Relaxed structures from a DFT study of SiH3(NiPr2) adsorbed on amorphous Si3N4 with 4.3 NH2 and 4.3 NH per nm²

They can include metastable forms and reference structures, such as a clean host or a free molecule. Learned potentials proposed many of the starting structures, and made any amorphous part.

A slab (C6H45N47Si32), relaxed in r2SCAN+rVV10 with the first 39 atoms held:
130
Lattice="10.7284 0 0 0.5929 10.8538 0 0 0 30" pbc="T T F"
H 2.188 4.547 5
H 5.754 2.33 5.18
H 10.494 4.261 5.169
H 3.997 7.335 5.398
H 6.981 8.052 5.417
H 3.483 2.948 5.589
H 6.258 10.457 5.727
H 5.228 4.859 5.786
Si 1.007 4.577 5.898
H 1.956 8.568 6.009
H 10.335 1.802 6.179
N 3.734 6.919 6.282
Si 5.192 1.868 6.478
N 3.711 2.662 6.536
N 8.811 6.255 6.483
H 2.967 10.382 6.474
N 5.474 0.144 6.553
H 8.732 0.884 6.606
H 11.187 8.916 6.608
N 0.959 6.191 6.706
Si 7.428 7.49 6.714
N 8.138 0.096 6.828
Si 4.791 5.75 6.882
Si 2.231 7.385 6.867
N 10.335 8.554 7.019
N 1.193 3.546 7.276
Si 10.277 6.88 7.401
N 3.258 10.443 7.433
Si 10.619 2.415 7.501
N 6.178 6.616 7.522
Si 6.697 0.455 7.707
N 6.376 2.136 7.84
Si 2.889 3.427 7.774
Si 9.291 9.658 7.783
Si 8.696 4.95 7.914
N 7.897 8.588 7.904
N 9.094 3.269 7.985
N 3.942 4.813 8.137
N 2.371 7.853 8.543
Si 2.264 0.795 8.616
N 0.543 1.14 8.559
Si 3.486 9.26 8.628
Si 7.495 3.03 8.838
N 9.798 5.965 8.789
N 7.276 4.742 8.895
N 3.076 2.263 9
N 4.98 8.625 8.994
Si 6.636 8.92 9.037
Si 6.422 6.201 9.217
N 7.103 10.532 9.341
N 9.647 10.53 9.308
Si 3.92 5.092 9.824
N 3.428 10.557 9.805
Si 10.528 0.273 9.893
Si 1.969 7.065 10.102
N 7.022 7.597 10.11
N 5.009 6.283 10.241
N 2.296 5.343 10.275
N 7.787 2.458 10.458
Si 10.035 5.746 10.45
Si 8.43 10.339 10.501
Si 3.655 2.451 10.625
N 4.642 3.79 10.598
Si 4.709 7.943 10.615
N 0.968 9.685 10.598
N 10.524 4.114 10.822
N 0.387 7.05 10.761
N 3.038 7.996 11.139
N 4.741 1.265 11.236
N 10.484 1.358 11.268
Si 9.434 2.774 11.273
N 8.971 8.863 11.347
Si 4.377 10.706 11.261
Si 1.459 4.265 11.398
Si 10.644 8.578 11.407
Si 6.45 1.765 11.535
H 5.079 4.022 11.485
N 8.733 6.037 11.526
Si 7.923 7.522 11.546
N 2.227 2.706 11.591
N 5.25 9.277 11.596
Si 2.147 9.371 11.826
N 7.385 0.379 11.892
Si 1.271 1.403 12.227
H 8.552 5.322 12.223
N 2.939 10.838 12.306
H 5.845 9.151 12.408
H 7.855 10.659 12.714
N 6.19 2.841 12.837
N 9.01 3.196 12.908
N 0.86 8.815 12.866
N 1.542 4.973 12.975
N 7.066 7.715 13.043
H 4.669 5.62 13.132
H 1.04 5.842 13.106
H 6.932 3.405 13.222
H 6.336 7.049 13.268
H 8.595 2.426 13.422
H 9.854 3.453 13.412
H 5.433 2.654 13.475
H 0.977 8.11 13.579
H 1.347 4.332 13.734
N 0.794 1.825 13.839
H 7.668 7.807 13.851
H 3.029 7.168 14.096
H 10.75 1.269 14.188
H 1.56 1.729 14.496
Si 4.781 5.202 14.55
H 4.478 9.093 14.59
H 3.996 3.942 14.738
H 6.195 4.856 14.868
H 2.785 9.508 14.858
C 3.236 7.408 15.147
C 3.609 8.887 15.217
N 4.355 6.538 15.536
H 1.146 7.76 15.661
H 1.667 6.069 15.819
C 1.972 7.108 15.956
H 3.837 9.196 16.24
H 6.333 8.222 16.294
H 6.995 6.582 16.367
C 4.897 6.715 16.891
C 6.314 7.285 16.854
H 2.14 7.275 17.023
H 5.473 4.655 17.276
H 4.26 7.449 17.394
C 4.836 5.429 17.712
H 3.815 5.045 17.754
H 6.69 7.473 17.863
H 5.185 5.603 18.733

A slab (C6H45N47Si32), relaxed in r2SCAN+rVV10 with the first 39 atoms held:
130
Lattice="10.7284 0 0 0.5929 10.8538 0 0 0 30" pbc="T T F"
H 2.188 4.547 5
H 5.754 2.33 5.18
H 10.494 4.261 5.169
H 3.997 7.335 5.398
H 6.981 8.052 5.417
H 3.483 2.948 5.589
H 6.258 10.457 5.727
H 5.228 4.859 5.786
Si 1.007 4.577 5.898
H 1.956 8.568 6.009
H 10.335 1.802 6.179
N 3.734 6.919 6.282
Si 5.192 1.868 6.478
N 3.711 2.662 6.536
N 8.811 6.255 6.483
H 2.967 10.382 6.474
N 5.474 0.144 6.553
H 8.732 0.884 6.606
H 11.187 8.916 6.608
N 0.959 6.191 6.706
Si 7.428 7.49 6.714
N 8.138 0.096 6.828
Si 4.791 5.75 6.882
Si 2.231 7.385 6.867
N 10.335 8.554 7.019
N 1.193 3.546 7.276
Si 10.277 6.88 7.401
N 3.258 10.443 7.433
Si 10.619 2.415 7.501
N 6.178 6.616 7.522
Si 6.697 0.455 7.707
N 6.376 2.136 7.84
Si 2.889 3.427 7.774
Si 9.291 9.658 7.783
Si 8.696 4.95 7.914
N 7.897 8.588 7.904
N 9.094 3.269 7.985
N 3.942 4.813 8.137
N 2.371 7.853 8.543
Si 2.259 0.794 8.616
N 0.536 1.135 8.562
Si 3.484 9.261 8.628
Si 7.496 3.03 8.837
N 9.806 5.96 8.786
N 7.272 4.74 8.887
N 3.074 2.261 8.998
N 4.979 8.627 8.997
Si 6.638 8.917 9.038
Si 6.426 6.201 9.216
N 7.101 10.53 9.344
N 9.643 10.509 9.32
Si 3.917 5.101 9.822
N 3.422 10.558 9.808
Si 10.52 0.267 9.899
Si 1.961 7.07 10.104
N 7.038 7.592 10.095
N 5.014 6.284 10.248
N 2.291 5.348 10.269
Si 10.037 5.742 10.449
N 7.788 2.465 10.459
Si 8.421 10.329 10.513
Si 3.652 2.449 10.622
N 4.631 3.795 10.597
Si 4.702 7.946 10.613
N 0.959 9.684 10.619
N 10.533 4.114 10.832
N 11.107 7.054 10.769
N 3.035 7.996 11.14
N 4.742 1.271 11.236
N 10.478 1.357 11.269
Si 9.434 2.778 11.274
Si 4.38 10.708 11.259
Si 1.469 4.263 11.399
Si 10.635 8.574 11.434
N 8.953 8.857 11.398
Si 6.451 1.776 11.54
H 5.074 4.036 11.476
N 8.71 6.008 11.492
Si 7.907 7.497 11.549
N 2.224 2.695 11.585
N 5.264 9.281 11.582
Si 2.149 9.371 11.835
N 7.387 0.391 11.892
Si 1.268 1.397 12.224
H 8.593 5.322 12.229
N 2.948 10.835 12.316
H 5.756 9.111 12.453
H 7.845 10.675 12.714
N 6.199 2.832 12.861
N 9.005 3.212 12.904
N 0.874 8.814 12.884
N 1.614 4.969 12.963
N 6.982 7.581 13.014
H 1.267 5.907 13.096
H 6.878 3.506 13.177
H 6.303 6.841 13.155
H 8.533 2.478 13.421
H 5.33 2.824 13.368
H 9.846 3.444 13.424
H 1.003 8.118 13.604
N 0.772 1.806 13.835
H 1.395 4.377 13.753
H 7.499 7.706 13.882
H 9.938 6.808 13.973
H 10.683 1.287 14.133
H 1.505 1.638 14.515
H 9.588 9.177 14.522
H 7.175 9.867 14.606
H 7.718 0.354 14.845
C 7.931 10.28 15.278
Si 9.528 6.58 15.377
H 8.689 5.357 15.46
C 9.08 9.295 15.487
N 8.597 7.95 15.864
H 5.885 7.963 15.901
H 10.771 6.321 16.167
H 7.437 10.545 16.216
H 10.462 10.831 16.154
H 6.429 6.321 16.268
C 10.099 9.853 16.48
H 10.961 9.189 16.573
C 6.344 7.336 16.667
C 7.721 7.87 17.052
H 7.595 8.891 17.422
H 5.678 7.303 17.533
H 9.654 9.979 17.471
H 8.447 6.006 17.908
C 8.336 7.057 18.189
H 9.319 7.444 18.461
H 7.695 7.089 19.072

A slab (C6H45N47Si32), relaxed in r2SCAN+rVV10 with the first 39 atoms held:
130
Lattice="10.7284 0 0 0.5929 10.8538 0 0 0 30" pbc="T T F"
H 2.188 4.547 5
H 5.754 2.33 5.18
H 10.494 4.261 5.169
H 3.997 7.335 5.398
H 6.981 8.052 5.417
H 3.483 2.948 5.589
H 6.258 10.457 5.727
H 5.228 4.859 5.786
Si 1.007 4.577 5.898
H 1.956 8.568 6.009
H 10.335 1.802 6.179
N 3.734 6.919 6.282
Si 5.192 1.868 6.478
N 3.711 2.662 6.536
N 8.811 6.255 6.483
H 2.967 10.382 6.474
N 5.474 0.144 6.553
H 8.732 0.884 6.606
H 11.187 8.916 6.608
N 0.959 6.191 6.706
Si 7.428 7.49 6.714
N 8.138 0.096 6.828
Si 4.791 5.75 6.882
Si 2.231 7.385 6.867
N 10.335 8.554 7.019
N 1.193 3.546 7.276
Si 10.277 6.88 7.401
N 3.258 10.443 7.433
Si 10.619 2.415 7.501
N 6.178 6.616 7.522
Si 6.697 0.455 7.707
N 6.376 2.136 7.84
Si 2.889 3.427 7.774
Si 9.291 9.658 7.783
Si 8.696 4.95 7.914
N 7.897 8.588 7.904
N 9.094 3.269 7.985
N 3.942 4.813 8.137
N 2.371 7.853 8.543
Si 2.264 0.795 8.617
N 0.543 1.141 8.563
Si 3.485 9.261 8.63
Si 7.495 3.03 8.839
N 9.8 5.964 8.787
N 7.275 4.742 8.893
N 3.078 2.263 8.999
N 4.979 8.625 8.998
Si 6.637 8.919 9.038
Si 6.423 6.201 9.217
N 7.103 10.531 9.342
N 9.648 10.53 9.309
Si 3.92 5.095 9.82
N 3.428 10.56 9.808
Si 10.527 0.272 9.897
Si 1.967 7.069 10.102
N 7.026 7.595 10.107
N 5.011 6.282 10.245
N 2.297 5.344 10.273
Si 10.034 5.745 10.448
N 7.783 2.459 10.459
Si 8.43 10.339 10.502
Si 3.656 2.447 10.623
N 4.644 3.789 10.595
Si 4.707 7.943 10.618
N 0.969 9.685 10.608
N 10.524 4.111 10.819
N 0.385 7.05 10.761
N 3.036 7.996 11.139
N 4.739 1.265 11.239
N 10.481 1.36 11.271
Si 9.427 2.775 11.276
N 8.972 8.863 11.347
Si 4.375 10.704 11.268
Si 1.457 4.26 11.383
Si 10.643 8.576 11.414
Si 6.447 1.766 11.543
H 5.061 4.057 11.477
N 8.723 6.027 11.514
Si 7.926 7.519 11.543
N 2.229 2.704 11.588
N 5.248 9.275 11.598
Si 2.146 9.368 11.839
N 7.383 0.382 11.891
Si 1.269 1.405 12.228
H 8.587 5.324 12.234
N 2.938 10.837 12.317
H 5.832 9.139 12.418
H 7.867 10.674 12.723
N 6.206 2.789 12.895
N 8.99 3.226 12.897
N 0.859 8.811 12.874
N 1.544 4.984 12.957
H 1.085 5.882 13.041
N 7.102 7.737 13.046
H 6.822 3.557 13.114
H 4.501 5.348 13.209
H 5.285 2.873 13.293
H 8.472 2.52 13.41
H 9.833 3.414 13.431
H 6.438 7.067 13.421
H 0.978 8.132 13.611
H 1.25 4.372 13.709
N 0.781 1.851 13.831
H 7.72 8.015 13.796
H 10.742 1.292 14.183
H 3.014 6.947 14.343
H 1.543 1.781 14.496
Si 3.919 5.791 14.501
H 7.919 5.916 14.805
H 4.281 8.845 14.987
H 3.233 4.633 15.146
H 6.034 8.923 15.127
H 6.028 4.436 15.156
N 5.249 6.317 15.496
C 5.113 8.785 15.693
C 7.637 5.651 15.824
C 6.168 5.235 15.898
H 8.281 4.832 16.151
C 5.112 7.449 16.432
H 5.011 9.613 16.399
H 7.839 6.507 16.474
H 2.963 7.451 16.743
H 5.996 7.431 17.079
H 4.806 4.293 17.309
C 5.845 4.624 17.264
C 3.877 7.352 17.334
H 6.488 3.763 17.453
H 3.838 6.4 17.863
H 6.013 5.344 18.069
H 3.877 8.156 18.074

A slab (C6H45N47Si32), relaxed in r2SCAN+rVV10 with the first 39 atoms held:
130
Lattice="10.7284 0 0 0.5929 10.8538 0 0 0 30" pbc="T T F"
H 2.188 4.547 5
H 5.754 2.33 5.18
H 10.494 4.261 5.169
H 3.997 7.335 5.398
H 6.981 8.052 5.417
H 3.483 2.948 5.589
H 6.258 10.457 5.727
H 5.228 4.859 5.786
Si 1.007 4.577 5.898
H 1.956 8.568 6.009
H 10.335 1.802 6.179
N 3.734 6.919 6.282
Si 5.192 1.868 6.478
N 3.711 2.662 6.536
N 8.811 6.255 6.483
H 2.967 10.382 6.474
N 5.474 0.144 6.553
H 8.732 0.884 6.606
H 11.187 8.916 6.608
N 0.959 6.191 6.706
Si 7.428 7.49 6.714
N 8.138 0.096 6.828
Si 4.791 5.75 6.882
Si 2.231 7.385 6.867
N 10.335 8.554 7.019
N 1.193 3.546 7.276
Si 10.277 6.88 7.401
N 3.258 10.443 7.433
Si 10.619 2.415 7.501
N 6.178 6.616 7.522
Si 6.697 0.455 7.707
N 6.376 2.136 7.84
Si 2.889 3.427 7.774
Si 9.291 9.658 7.783
Si 8.696 4.95 7.914
N 7.897 8.588 7.904
N 9.094 3.269 7.985
N 3.942 4.813 8.137
N 2.371 7.853 8.543
Si 2.26 0.794 8.616
N 0.537 1.137 8.562
Si 3.485 9.261 8.629
Si 7.496 3.029 8.839
N 9.803 5.96 8.788
N 7.274 4.741 8.891
N 3.076 2.261 8.997
N 4.979 8.626 8.998
Si 6.638 8.917 9.039
Si 6.425 6.2 9.216
N 7.1 10.53 9.342
N 9.642 10.518 9.318
Si 3.917 5.1 9.822
N 3.424 10.559 9.808
Si 10.521 0.269 9.899
Si 1.963 7.069 10.101
N 7.038 7.59 10.097
N 5.013 6.284 10.248
N 2.291 5.346 10.264
N 7.787 2.463 10.461
Si 10.038 5.743 10.451
Si 8.42 10.338 10.512
Si 3.65 2.448 10.622
N 4.629 3.794 10.599
Si 4.701 7.945 10.614
N 0.962 9.684 10.615
N 10.53 4.114 10.832
N 11.109 7.056 10.76
N 3.034 7.994 11.14
N 4.738 1.27 11.239
N 10.475 1.357 11.271
Si 9.432 2.778 11.278
Si 4.377 10.706 11.262
Si 1.469 4.261 11.393
Si 10.636 8.575 11.425
N 8.956 8.864 11.383
Si 6.446 1.778 11.543
H 5.072 4.036 11.478
N 8.73 6.027 11.515
Si 7.912 7.507 11.548
N 2.22 2.691 11.581
N 5.262 9.279 11.585
Si 2.147 9.366 11.836
N 7.377 0.392 11.896
Si 1.265 1.395 12.226
H 8.583 5.327 12.235
N 2.943 10.831 12.317
H 5.768 9.119 12.45
H 7.824 10.673 12.715
N 6.196 2.837 12.861
N 9.002 3.21 12.91
N 0.866 8.807 12.877
N 1.62 4.972 12.954
N 7.007 7.623 13.021
H 1.273 5.913 13.072
H 6.88 3.505 13.178
H 6.302 6.912 13.175
H 8.546 2.463 13.424
H 5.329 2.831 13.371
H 9.845 3.445 13.424
H 0.984 8.126 13.614
H 1.361 4.385 13.737
N 0.772 1.811 13.835
H 7.56 7.71 13.872
H 10.694 1.282 14.147
H 8.991 9.555 14.11
H 9.832 6.85 14.209
H 1.513 1.665 14.511
H 8.306 0.228 15.004
H 9.095 5.513 15.085
C 9.103 10.012 15.095
C 9.825 6.322 15.165
H 10.807 5.87 15.321
H 10.153 9.905 15.377
H 5.6 7.828 15.812
H 7.138 9.682 15.842
H 6.775 5.703 15.97
N 8.172 7.918 16.079
C 8.159 9.395 16.124
C 9.478 7.265 16.312
H 10.228 8.061 16.327
Si 6.706 7.098 16.478
H 7.772 0.188 17.521
C 8.438 9.953 17.52
H 8.862 5.691 17.679
C 9.553 6.539 17.655
H 10.557 6.144 17.821
H 9.447 9.689 17.847
H 6.383 7.012 17.933
H 7.729 9.561 18.253
H 9.301 7.205 18.481
